Relaxed structures: CsAgCdSe2

Superlattices of CsAgCdSe2 and RbAgCdSe2 were built with (001) interfaces. Each has n planes of Cs and then n of Rb, and n was varied. Each stands free: its atoms and lattice relaxed, so the two kinds of layer share one in-plane lattice. The two pure crystals are given unstrained, in the same structure.

CsRbAg2Cd2Se4 (P-4m2), 1 + 1 superlattice, relaxed in PBEsol (VASP):
{"group": "P-4m2", "cell": {"a": 4.323, "c": 14.504}, "sites": [["Ag", "2g", 0, 0.5, 0.2458], ["Cd", "2g", 0, 0.5, 0.7543], ["Cs", "1c", 0.5, 0.5, 0.5], ["Rb", "1a", 0, 0, 0], ["Se", "2e", 0, 0, 0.3593], ["Se", "2f", 0.5, 0.5, 0.1314]]}

CsRbAg2Cd2Se4 (P-4m2), 1 + 1 superlattice, relaxed in r2SCAN (VASP):
{"group": "P-4m2", "cell": {"a": 4.384, "c": 14.835}, "sites": [["Ag", "2g", 0, 0.5, 0.2453], ["Cd", "2g", 0, 0.5, 0.7549], ["Cs", "1c", 0.5, 0.5, 0.5], ["Rb", "1a", 0, 0, 0], ["Se", "2e", 0, 0, 0.3564], ["Se", "2f", 0.5, 0.5, 0.1333]]}

CsRbAg2Cd2Se4 (P-4m2), 2 + 2 superlattice, relaxed in HSE06 (VASP):
{"group": "P-4m2", "cell": {"a": 4.419, "c": 29.696}, "sites": [["Ag", "1b", 0.5, 0.5, 0], ["Ag", "1c", 0.5, 0.5, 0.5], ["Ag", "2e", 0, 0, 0.2456], ["Cd", "1a", 0, 0, 0], ["Cd", "1d", 0, 0, 0.5], ["Cd", "2f", 0.5, 0.5, 0.2456], ["Cs", "2g", 0, 0.5, 0.6272], ["Rb", "2g", 0, 0.5, 0.1228], ["Se", "2g", 0, 0.5, 0.3003], ["Se", "2g", 0, 0.5, 0.4453], ["Se", "2g", 0, 0.5, 0.8094], ["Se", "2g", 0, 0.5, 0.945]]}

CsRbAg2Cd2Se4 (P-4m2), 2 + 2 superlattice, relaxed in PBEsol (VASP):
{"group": "P-4m2", "cell": {"a": 4.324, "c": 28.991}, "sites": [["Ag", "1b", 0.5, 0.5, 0], ["Ag", "1c", 0.5, 0.5, 0.5], ["Ag", "2e", 0, 0, 0.2456], ["Cd", "1a", 0, 0, 0], ["Cd", "1d", 0, 0, 0.5], ["Cd", "2f", 0.5, 0.5, 0.2455], ["Cs", "2g", 0, 0.5, 0.6272], ["Rb", "2g", 0, 0.5, 0.1227], ["Se", "2g", 0, 0.5, 0.3024], ["Se", "2g", 0, 0.5, 0.4432], ["Se", "2g", 0, 0.5, 0.8117], ["Se", "2g", 0, 0.5, 0.9428]]}

CsRbAg2Cd2Se4 (P-4m2), 2 + 2 superlattice, relaxed in r2SCAN (VASP):
{"group": "P-4m2", "cell": {"a": 4.385, "c": 29.655}, "sites": [["Ag", "1b", 0.5, 0.5, 0], ["Ag", "1c", 0.5, 0.5, 0.5], ["Ag", "2e", 0, 0, 0.2452], ["Cd", "1a", 0, 0, 0], ["Cd", "1d", 0, 0, 0.5], ["Cd", "2f", 0.5, 0.5, 0.2451], ["Cs", "2g", 0, 0.5, 0.6274], ["Rb", "2g", 0, 0.5, 0.1226], ["Se", "2g", 0, 0.5, 0.3008], ["Se", "2g", 0, 0.5, 0.4444], ["Se", "2g", 0, 0.5, 0.8108], ["Se", "2g", 0, 0.5, 0.944]]}

RbAgCdSe2 (I-4m2), relaxed in PBEsol (VASP):
{"group": "I-4m2", "cell": {"a": 4.298, "c": 14.312}, "sites": [["Ag", "2d", 0, 0.5, 0.75], ["Cd", "2c", 0, 0.5, 0.25], ["Rb", "2a", 0, 0, 0], ["Se", "4e", 0, 0, 0.3668]]}

RbAgCdSe2 (I-4m2), relaxed in r2SCAN (VASP):
{"group": "I-4m2", "cell": {"a": 4.353, "c": 14.623}, "sites": [["Ag", "2d", 0, 0.5, 0.75], ["Cd", "2c", 0, 0.5, 0.25], ["Rb", "2a", 0, 0, 0], ["Se", "4e", 0, 0, 0.3646]]}
